Relaxed structures: P6/mmm LaZn5(10-10) on Fm-3m TiN(100)

3 cells of LaZn5(10-10) on 8 of TiN(100), with [0001] along [001]; the film is strained by +4.3% and +1.2% in the plane and −2.3% along its normal. The learned potential PET-MAD placed the film on the substrate, for up to three pairs of terminations. DFT then relaxed up to 6 Å on each side of the interface, with the rest of the substrate held and the rest of the film rigid, and the same atoms of each slab alone.

The interface (9 La, 48 N, 48 Ti and 45 Zn atoms), relaxed in r2SCAN+rVV10:
150
Lattice="2.9929 2.9929 0 -11.9716 11.9716 0 0 0 38.4" pbc="T T F"
N 0.001 0 6.833
N -2.991 2.992 6.833
N 0.001 2.993 6.833
N -5.984 5.985 6.833
N -2.991 5.985 6.833
N -8.977 8.978 6.833
N -5.984 8.978 6.833
N -8.977 11.971 6.833
Ti -1.496 4.487 7.016
Ti 1.497 4.487 7.016
Ti -4.489 7.48 7.016
Ti -1.496 7.48 7.016
Ti -7.482 10.473 7.016
Ti -4.489 10.473 7.016
Ti -10.475 13.466 7.016
Ti -7.482 13.466 7.016
N 1.496 1.495 8.997
Ti -0.002 2.991 9.017
Ti 2.991 2.991 9.017
N -1.497 4.488 8.997
N 1.496 4.488 8.997
Ti -2.995 5.984 9.017
Ti -0.002 5.984 9.017
N -4.49 7.481 8.997
N -1.497 7.481 8.997
Ti -5.988 8.977 9.017
Ti -2.995 8.977 9.017
N -7.482 10.473 8.997
N -4.49 10.473 8.997
Ti -8.981 11.97 9.017
Ti -5.988 11.97 9.017
N -7.482 13.466 8.997
Ti 1.494 1.496 11.097
N 0 2.992 11.127
N 2.992 2.992 11.127
Ti -1.499 4.489 11.097
Ti 1.494 4.489 11.097
N -2.993 5.984 11.127
N 0 5.985 11.127
Ti -4.492 7.482 11.097
Ti -1.499 7.482 11.097
N -5.986 8.977 11.127
N -2.993 8.977 11.127
Ti -7.485 10.475 11.097
Ti -4.492 10.475 11.097
N -8.979 11.97 11.127
N -5.986 11.97 11.127
Ti -7.485 13.468 11.097
N 1.496 1.495 13.229
Ti -0.001 2.992 13.239
Ti 2.992 2.991 13.236
N -1.494 4.484 13.189
N 1.497 4.486 13.214
Ti -2.988 5.977 13.231
Ti 0.002 5.98 13.233
N -4.49 7.479 13.2
N -1.498 7.479 13.206
Ti -5.993 8.982 13.231
Ti -2.994 8.976 13.233
N -7.486 10.476 13.189
N -4.491 10.472 13.205
Ti -8.978 11.969 13.238
Ti -5.99 11.972 13.234
N -7.484 13.467 13.214
Ti -1.494 4.48 15.287
Ti 1.511 4.474 15.333
N 0 5.982 15.341
Ti -4.492 7.476 15.315
Ti -1.501 7.482 15.333
N -2.994 8.974 15.346
Ti -7.488 10.474 15.287
Ti -4.487 10.467 15.329
N -5.987 11.968 15.341
Ti -7.495 13.479 15.334
N 0.007 2.985 15.363
N -2.991 5.977 15.352
N -5.991 8.976 15.351
N -11.97 11.97 15.39
N -8.984 11.976 15.363
Ti -10.473 13.466 15.389
N -4.483 7.485 17.332
N -1.509 1.512 17.407
Ti -0.045 3.041 17.437
N -1.502 4.49 17.403
Ti -2.949 5.937 17.382
Ti -0.006 5.984 17.353
Ti -6.029 9.017 17.38
Ti -3.006 8.961 17.372
N -10.455 10.457 17.409
N -7.476 10.463 17.399
Ti -8.925 11.921 17.438
Ti -5.981 11.958 17.352
Ti -11.967 11.97 17.459
N -1.485 7.458 17.558
N -4.507 10.479 17.555
N -10.47 13.467 17.58
Zn -4.593 7.367 19.253
Zn -1.567 1.595 19.447
Zn -10.357 10.389 19.446
Zn -0.851 3.889 20.232
Zn -8.068 11.11 20.226
La -10.461 13.46 20.279
La -4.201 4.305 20.38
La -7.659 7.764 20.379
Zn -4.122 7.844 21.37
Zn -1.724 1.784 21.942
Zn -10.172 10.232 21.944
Zn -5.63 6.327 22.356
Zn -7.522 10.587 22.646
Zn -1.372 4.441 22.654
Zn -3.158 6.281 22.957
Zn -5.687 8.802 22.957
Zn 0.45 2.609 23.144
Zn -11.934 11.998 23.154
Zn -9.353 12.412 23.152
Zn -3.858 3.958 23.678
Zn -8.013 8.107 23.672
La -1.954 2.031 25.224
Zn -2.449 5.521 25.223
La -5.945 6.021 25.224
Zn -6.439 9.512 25.223
La -9.935 10.012 25.224
Zn -10.43 13.502 25.223
Zn -3.947 4.029 26.705
Zn -7.938 8.02 26.705
Zn -11.928 12.01 26.705
Zn 0.554 2.516 27.48
Zn -1.466 4.536 27.476
Zn -3.437 6.506 27.48
Zn -5.456 8.527 27.476
Zn -7.427 10.497 27.48
Zn -9.447 12.517 27.476
Zn -1.954 2.031 28.272
Zn -5.944 6.021 28.272
Zn -9.935 10.012 28.272
Zn -0.46 3.527 29.671
Zn -4.451 7.517 29.671
Zn -8.441 11.508 29.671
La -3.947 4.028 29.818
La -7.937 8.019 29.818
La -11.928 12.009 29.818
Zn -1.953 2.029 31.357
Zn -5.944 6.02 31.357
Zn -9.935 10.01 31.357
Zn 0.61 2.459 31.746
Zn -1.527 4.602 31.748
Zn -3.381 6.449 31.746
Zn -5.517 8.593 31.748
Zn -7.371 10.44 31.746
Zn -9.508 12.584 31.748

The strained slab of P6/mmm LaZn5(10-10) alone (9 La and 45 Zn atoms), relaxed in r2SCAN+rVV10:
54
Lattice="2.9929 2.9929 0 -11.9716 11.9716 0 0 0 25.6" pbc="T T F"
Zn -2.981 8.966 6.615
Zn -1.593 1.599 6.71
Zn -10.355 10.362 6.709
La -10.464 13.463 7.196
Zn -0.701 3.701 7.922
Zn -4.494 7.488 7.86
Zn -8.253 11.254 7.92
La -3.9 3.909 7.965
La -8.045 8.055 7.964
Zn -1.671 1.679 9.255
Zn -10.276 10.285 9.254
Zn -5.974 5.978 9.362
Zn -3.461 6.462 10.091
Zn -5.496 8.497 10.097
Zn 0.46 2.542 10.24
Zn -1.506 4.51 10.159
Zn -7.45 10.454 10.16
Zn -9.415 12.417 10.238
Zn -11.96 11.97 10.506
Zn -3.989 4 11.014
Zn -7.961 7.972 11.013
La -1.986 1.995 12.44
Zn -2.48 5.485 12.439
La -5.976 5.986 12.44
Zn -6.471 9.476 12.439
La -9.967 9.976 12.44
Zn -10.461 13.466 12.439
Zn -3.979 3.993 13.921
Zn -7.969 7.984 13.921
Zn -11.96 11.975 13.921
Zn 0.522 2.48 14.696
Zn -1.497 4.5 14.692
Zn -3.468 6.471 14.696
Zn -5.488 8.491 14.692
Zn -7.459 10.461 14.696
Zn -9.478 12.481 14.692
Zn -1.985 1.995 15.488
Zn -5.976 5.986 15.488
Zn -9.966 9.976 15.488
Zn -0.492 3.491 16.887
Zn -4.482 7.482 16.887
Zn -8.473 11.472 16.887
La -3.978 3.993 17.034
La -7.969 7.983 17.034
La -11.959 11.974 17.034
Zn -1.985 1.994 18.573
Zn -5.976 5.984 18.573
Zn -9.966 9.975 18.573
Zn 0.578 2.423 18.962
Zn -1.558 4.567 18.964
Zn -3.412 6.413 18.962
Zn -5.549 8.557 18.964
Zn -7.403 10.404 18.962
Zn -9.539 12.548 18.964

The strained slab of P6/mmm LaZn5(10-10) alone (9 La and 45 Zn atoms), relaxed in r2SCAN+rVV10:
54
Lattice="2.9929 2.9929 0 -11.9716 11.9716 0 0 0 25.6" pbc="T T F"
Zn -1.507 4.501 6.852
Zn -5.491 8.485 6.852
Zn -9.491 12.486 6.852
Zn -2.052 2.054 7.588
Zn -3.954 3.956 7.586
Zn -6.038 6.04 7.587
Zn -7.939 7.941 7.591
Zn -10.036 10.038 7.592
Zn -11.936 11.938 7.588
Zn 0.488 2.506 7.894
Zn -3.5 6.494 7.891
Zn -7.491 10.486 7.903
Zn -1.007 1.01 9.724
Zn -4.996 4.999 9.725
Zn -8.987 8.99 9.723
La -1.505 4.501 9.803
La -5.494 8.489 9.804
La -9.487 12.483 9.804
Zn 0.49 2.506 11.204
Zn -3.5 6.495 11.205
Zn -7.49 10.486 11.203
Zn -0.008 0.014 12.033
Zn -2.004 2.004 12.034
Zn -3.998 4.004 12.033
Zn -5.994 5.995 12.034
Zn -7.989 7.995 12.033
Zn -9.985 9.985 12.034
Zn -1.505 4.505 12.84
Zn -5.496 8.495 12.84
Zn -9.486 12.486 12.84
La 0.49 2.509 14.299
Zn -3 3.003 14.268
La -3.501 6.5 14.299
Zn -6.991 6.994 14.268
La -7.491 10.49 14.299
Zn -10.982 10.985 14.268
Zn -1.506 4.503 15.698
Zn -5.496 8.494 15.698
Zn -9.487 12.484 15.698
Zn -2.051 2.053 16.568
Zn -3.954 3.956 16.571
Zn -6.042 6.043 16.568
Zn -7.945 7.946 16.571
Zn -10.033 10.034 16.568
Zn -11.936 11.937 16.571
Zn 0.493 2.504 17.363
Zn -3.498 6.495 17.363
Zn -7.488 10.486 17.363
Zn -1.011 1.011 18.713
La -1.506 4.497 18.737
Zn -5.001 5.002 18.713
La -5.497 8.488 18.737
Zn -8.992 8.992 18.713
La -9.487 12.478 18.737

The interface (9 La, 48 N, 48 Ti and 45 Zn atoms), relaxed in r2SCAN+rVV10:
150
Lattice="2.9929 2.9929 0 -11.9716 11.9716 0 0 0 38.4" pbc="T T F"
N 0.001 0 6.643
N -2.991 2.992 6.643
N 0.001 2.993 6.643
N -5.984 5.985 6.643
N -2.991 5.985 6.643
N -8.977 8.978 6.643
N -5.984 8.978 6.643
N -8.977 11.971 6.643
Ti -1.496 4.487 6.825
Ti 1.497 4.487 6.825
Ti -4.489 7.48 6.825
Ti -1.496 7.48 6.825
Ti -7.482 10.473 6.825
Ti -4.489 10.473 6.825
Ti -10.475 13.466 6.825
Ti -7.482 13.466 6.825
N 1.496 1.495 8.806
Ti -0.002 2.991 8.826
Ti 2.991 2.991 8.826
N -1.497 4.488 8.806
N 1.496 4.488 8.806
Ti -2.995 5.984 8.826
Ti -0.002 5.984 8.826
N -4.49 7.481 8.806
N -1.497 7.481 8.806
Ti -5.988 8.977 8.826
Ti -2.995 8.977 8.826
N -7.482 10.473 8.806
N -4.49 10.473 8.806
Ti -8.981 11.97 8.826
Ti -5.988 11.97 8.826
N -7.482 13.466 8.806
Ti 1.494 1.496 10.906
N 0 2.992 10.936
N 2.992 2.992 10.936
Ti -1.499 4.489 10.906
Ti 1.494 4.489 10.906
N -2.993 5.984 10.936
N 0 5.985 10.936
Ti -4.492 7.482 10.906
Ti -1.499 7.482 10.906
N -5.986 8.977 10.936
N -2.993 8.977 10.936
Ti -7.485 10.475 10.906
Ti -4.492 10.475 10.906
N -8.979 11.97 10.936
N -5.986 11.97 10.936
Ti -7.485 13.468 10.906
Ti 0.009 0.01 13.038
N -1.493 1.504 12.998
N 1.506 1.506 13.004
Ti 0.003 3 13.044
N -1.497 4.493 13.012
N -4.498 7.474 13.026
N -1.505 7.478 13.027
N -10.468 10.48 12.998
N -7.478 10.476 13.012
N -4.494 10.468 13.026
Ti -8.971 11.976 13.044
Ti -2.995 2.996 13.051
Ti -3.002 5.982 13.063
Ti -8.976 8.979 13.051
Ti -5.989 8.971 13.063
Ti -3.001 8.971 13.066
N 0.029 0.031 15.116
Ti -1.481 1.514 15.097
Ti 1.532 1.534 15.115
N -2.986 3.001 15.148
Ti -1.489 4.501 15.128
Ti -4.514 7.459 15.145
N -8.972 8.988 15.147
Ti -10.459 10.492 15.097
Ti -7.473 10.485 15.127
N 0.021 3.007 15.152
N -3.011 5.967 15.17
Ti -1.513 7.456 15.166
N -6.006 8.963 15.169
N -3.018 8.955 15.193
Ti -4.517 10.46 15.165
N -8.966 11.995 15.152
Ti 0.07 0.071 17.072
Ti -2.898 2.951 17.143
Ti -9.021 9.076 17.141
N -1.456 1.502 17.242
Ti 0.017 3.024 17.186
Ti -3.06 5.955 17.172
Ti -6.018 8.913 17.172
Ti -3.04 8.935 17.243
N -10.47 10.518 17.241
Ti -8.949 11.992 17.187
N 1.558 1.56 17.333
N -1.466 4.506 17.296
N -4.536 7.438 17.293
N -7.466 10.509 17.297
N -1.515 7.425 17.357
N -4.548 10.46 17.356
Zn -4.794 7.192 19.632
La 2.254 2.27 19.89
Zn -1.014 2.975 19.896
La -1.42 6.7 19.868
La -5.288 10.562 19.866
Zn -9.019 10.975 19.899
Zn -3.353 8.632 21.215
Zn 0.446 4.537 21.262
Zn -7.45 12.43 21.262
Zn -7.895 9.979 22.049
Zn -0.03 1.962 22.114
Zn -2.008 4.095 22.05
Zn -3.903 6.13 22.059
Zn -5.86 8.085 22.06
Zn -10.03 11.959 22.114
Zn 2.476 2.497 22.971
Zn -1.435 6.552 22.953
Zn -5.441 10.557 22.952
La -3.411 8.581 24.327
Zn 1.005 1.023 24.39
La 0.509 4.535 24.362
Zn -2.951 5.064 24.378
Zn -6.926 9.038 24.378
La -7.459 12.5 24.362
Zn 2.529 2.551 25.856
Zn -1.462 6.542 25.856
Zn -5.452 10.532 25.856
Zn 0.035 2.046 26.663
Zn -1.96 4.046 26.662
Zn -3.956 6.036 26.663
Zn -5.95 8.036 26.662
Zn -7.946 10.027 26.663
Zn -9.941 12.027 26.662
Zn 0.532 4.545 27.441
Zn -3.458 8.535 27.441
Zn -7.449 12.526 27.441
La 2.529 2.55 28.886
Zn -0.963 3.042 28.93
La -1.461 6.541 28.886
Zn -4.953 7.033 28.93
La -5.452 10.531 28.886
Zn -8.944 11.024 28.93
Zn 0.529 4.54 30.638
Zn -3.461 8.53 30.638
Zn -7.451 12.521 30.638
Zn 0.102 1.974 31.021
Zn -2.035 4.112 31.02
Zn -3.888 5.964 31.021
Zn -6.026 8.102 31.02
Zn -7.879 9.954 31.021
Zn -10.016 12.093 31.02
Zn 2.526 2.542 31.828
Zn -1.465 6.533 31.828
Zn -5.455 10.523 31.828

The strained slab of P6/mmm LaZn5(10-10) alone (9 La and 45 Zn atoms), relaxed in r2SCAN+rVV10:
54
Lattice="2.9929 2.9929 0 -11.9716 11.9716 0 0 0 25.6" pbc="T T F"
Zn -0.966 3.064 6.835
Zn -4.946 7.05 6.837
Zn -8.976 11.078 6.832
La -1.389 6.486 6.875
La -5.39 10.486 6.882
La -9.383 14.48 6.87
Zn 0.596 4.495 8.184
Zn -3.39 8.487 8.175
Zn -7.388 12.482 8.173
Zn 0.095 2.005 8.989
Zn -1.977 4.078 9.01
Zn -3.894 5.997 8.989
Zn -5.967 8.071 9.004
Zn -7.887 9.99 8.98
Zn -9.959 12.061 9.014
Zn 2.531 2.564 9.904
Zn -1.458 6.554 9.905
Zn -5.448 10.545 9.908
Zn 1.048 1.054 11.314
La 0.536 4.557 11.265
Zn -2.941 5.044 11.312
La -3.454 8.548 11.26
Zn -6.933 9.036 11.311
La -7.446 12.54 11.26
Zn 2.536 2.56 12.767
Zn -1.454 6.551 12.767
Zn -5.445 10.541 12.767
Zn 0.042 2.055 13.574
Zn -1.953 4.055 13.573
Zn -3.948 6.045 13.574
Zn -5.943 8.045 13.573
Zn -7.939 10.036 13.574
Zn -9.934 12.036 13.573
Zn 0.539 4.554 14.352
Zn -3.451 8.544 14.352
Zn -7.442 12.535 14.352
La 2.536 2.559 15.797
Zn -0.956 3.051 15.841
La -1.454 6.55 15.797
Zn -4.946 7.042 15.841
La -5.445 10.54 15.797
Zn -8.937 11.032 15.841
Zn 0.537 4.549 17.549
Zn -3.454 8.539 17.549
Zn -7.444 12.53 17.549
Zn 0.109 1.982 17.932
Zn -2.028 4.12 17.931
Zn -3.881 5.973 17.932
Zn -6.018 8.111 17.931
Zn -7.872 9.963 17.932
Zn -10.009 12.102 17.931
Zn 2.533 2.551 18.739
Zn -1.458 6.542 18.739
Zn -5.448 10.532 18.739
